Relaxed structures: MoSeTe on PtS2

In the stack, the two sheets are strained by up to about 3% to share a cell.

The stack (Mo7Pt7S14Se7Te7), relaxed in r2SCAN+rVV10:
42
Lattice="9.1948 0 0 4.5974 7.9629 0 0 0 23.6084" pbc="T T F"
S 3.941 0.758 6.972
S 9.85 1.895 6.971
S 6.568 3.034 6.972
S 3.284 4.17 6.971
S 9.195 5.309 6.97
S 5.911 6.447 6.972
S 11.823 7.583 6.972
Pt 0 0 8.249
Pt 5.913 1.137 8.245
Pt 2.625 2.274 8.246
Pt 8.539 3.412 8.246
Pt 5.254 4.552 8.247
Pt 11.166 5.688 8.246
Pt 7.88 6.825 8.247
S 1.972 0.377 9.522
S 7.883 1.522 9.519
S 4.595 2.653 9.514
S 10.507 3.791 9.523
S 7.224 4.931 9.521
S 3.938 6.067 9.523
S 9.856 7.203 9.519
Te 7.532 0.545 13.169
Te 1.622 1.691 13.166
Te 4.91 2.826 13.175
Te 8.194 3.96 13.166
Te 11.474 5.1 13.165
Te 5.566 6.237 13.165
Te 8.844 7.375 13.169
Mo 0.31 0.17 15
Mo 3.593 1.308 15.001
Mo 6.879 2.444 15.002
Mo 10.162 3.583 15.001
Mo 4.251 4.722 15.001
Mo 7.534 5.857 15
Mo 10.817 6.995 15.001
Se 7.535 0.549 16.59
Se 1.624 1.686 16.591
Se 4.907 2.824 16.59
Se 8.192 3.962 16.59
Se 11.475 5.1 16.591
Se 5.564 6.238 16.59
Se 8.848 7.374 16.59
